Relaxed crystal structures

Ni(ClO4)2 (R-3), relaxed in r2SCAN+U:
{"group": "R-3", "cell": {"a": 4.775, "c": 22.239}, "sites": [["Ni", "3a", 0, 0, 0], ["Cl", "6c", 0, 0, 0.2554], ["O", "6c", 0, 0, 0.1922], ["O", "18f", 0.0176, 0.2954, 0.7215]]}
